Relaxed crystal structures

YSeF (Cmcm), relaxed in r2SCAN:
{"group": "Cmcm", "cell": {"a": 5.604, "b": 11.467, "c": 4.092}, "sites": [["Y", "4c", 0, 0.1457, 0.25], ["Se", "4c", 0, 0.6685, 0.25], ["F", "4c", 0, 0.9425, 0.25]]}

YSF (Cmcm), relaxed in r2SCAN:
{"group": "Cmcm", "cell": {"a": 5.345, "b": 11.429, "c": 4.047}, "sites": [["Y", "4c", 0, 0.1476, 0.25], ["S", "4c", 0, 0.6782, 0.25], ["F", "4c", 0, 0.943, 0.25]]}

ScSeF (Cmcm), relaxed in r2SCAN:
{"group": "Cmcm", "cell": {"a": 5.29, "b": 10.802, "c": 3.834}, "sites": [["Sc", "4c", 0, 0.1455, 0.25], ["Se", "4c", 0, 0.6642, 0.25], ["F", "4c", 0, 0.9391, 0.25]]}

YTeF (Cmcm), relaxed in r2SCAN:
{"group": "Cmcm", "cell": {"a": 6.055, "b": 11.771, "c": 4.185}, "sites": [["Y", "4c", 0, 0.1402, 0.25], ["Te", "4c", 0, 0.6592, 0.25], ["F", "4c", 0, 0.9431, 0.25]]}

ScSF (Cmcm), relaxed in r2SCAN:
{"group": "Cmcm", "cell": {"a": 5.032, "b": 10.713, "c": 3.775}, "sites": [["Sc", "4c", 0, 0.1485, 0.25], ["S", "4c", 0, 0.6714, 0.25], ["F", "4c", 0, 0.9387, 0.25]]}
